Relaxed surfaces of Ti3Re2AuHg (I4mm)

Miller indices refer to the conventional cell with roughly a = 3.2 Å, c = 22.4 Å. A slab's termination, or an adsorbate's site, needn't be the most stable one. Unless it was free, the lattice is the bulk crystal's, which may come from another functional.

A (001) slab (1 Au, 1 Hg, 2 Re and 3 Ti atoms), relaxed in r2SCAN with the first 3 atoms held:
7
Lattice="3.1949 0 0 0 3.1949 0 0 0 23.9686" pbc="T T F"
Re 0 0 10.49
Ti 1.597 1.597 12.071
Re 0 0 13.609
Hg 0 0 7.192
Ti 1.597 1.597 9.106
Ti 1.597 1.597 15.024
Au 0 0 16.665

A (001) slab with H added as an adsorbate (4 Au, 1 H, 4 Hg, 8 Re and 12 Ti atoms), relaxed in r2SCAN with the first 12 atoms held:
29
Lattice="6.3899 0 0 0 6.3899 0 0 0 23.9686" pbc="T T F"
Hg 0 0 5.942
Hg 3.195 0 5.942
Hg 0 3.195 5.942
Hg 3.195 3.195 5.942
Ti 1.597 1.597 7.856
Ti 4.792 1.597 7.856
Ti 1.597 4.792 7.856
Ti 4.792 4.792 7.856
Re 0 0 9.24
Re 3.195 0 9.24
Re 0 3.195 9.24
Re 3.195 3.195 9.24
Ti 1.597 1.595 10.815
Ti 4.792 1.595 10.82
Ti 1.597 4.794 10.815
Ti 4.792 4.795 10.82
Re 3.197 0 12.373
Re 6.388 0 12.373
Re 0 3.195 12.352
Re 3.195 3.195 12.352
Ti 1.597 1.639 13.768
Ti 4.792 1.567 13.79
Ti 1.597 4.751 13.768
Ti 4.792 4.823 13.79
Au 0.078 0 15.407
Au 3.117 0 15.407
Au 3.241 3.195 15.418
Au 6.344 3.195 15.418
H 1.597 0 16.439

A (001) slab with H added as an adsorbate (4 Au, 1 H, 4 Hg, 8 Re and 12 Ti atoms), relaxed in r2SCAN with the first 12 atoms held:
29
Lattice="6.3899 0 0 0 6.3899 0 0 0 23.9686" pbc="T T F"
Hg 0 0 5.942
Hg 3.195 0 5.942
Hg 0 3.195 5.942
Hg 3.195 3.195 5.942
Ti 1.597 1.597 7.856
Ti 4.792 1.597 7.856
Ti 1.597 4.792 7.856
Ti 4.792 4.792 7.856
Re 0 0 9.24
Re 3.195 0 9.24
Re 0 3.195 9.24
Re 3.195 3.195 9.24
Ti 1.595 1.595 10.815
Ti 4.795 1.595 10.815
Ti 1.595 4.795 10.815
Ti 4.795 4.795 10.815
Re 0 0 12.396
Re 3.195 0 12.358
Re 0 3.195 12.358
Re 3.195 3.195 12.352
Ti 1.602 1.602 13.778
Ti 4.789 1.602 13.778
Ti 1.602 4.789 13.778
Ti 4.789 4.789 13.778
Au 0.001 0.001 15.409
Au 3.195 0 15.409
Au 0 3.195 15.409
Au 3.196 3.196 15.41
H 0.007 0.007 17.028

A (001) slab with H added as an adsorbate (4 Au, 1 H, 4 Hg, 8 Re and 12 Ti atoms), relaxed in r2SCAN with the first 12 atoms held:
29
Lattice="6.3899 0 0 0 6.3899 0 0 0 23.9686" pbc="T T F"
Hg 0 0 5.942
Hg 3.195 0 5.942
Hg 0 3.195 5.942
Hg 3.195 3.195 5.942
Ti 1.597 1.597 7.856
Ti 4.792 1.597 7.856
Ti 1.597 4.792 7.856
Ti 4.792 4.792 7.856
Re 0 0 9.24
Re 3.195 0 9.24
Re 0 3.195 9.24
Re 3.195 3.195 9.24
Ti 1.597 1.597 10.82
Ti 4.792 1.597 10.82
Ti 1.597 4.792 10.82
Ti 4.792 4.792 10.823
Re 0.002 0.002 12.362
Re 3.192 0.002 12.362
Re 0.002 3.192 12.362
Re 3.192 3.192 12.362
Ti 1.597 1.597 13.823
Ti 4.792 1.597 13.759
Ti 1.597 4.792 13.759
Ti 4.792 4.792 13.815
Au 3.218 3.218 15.395
Au 6.366 3.218 15.395
Au 3.218 6.366 15.395
Au 6.366 6.366 15.395
H 1.597 1.597 15.827
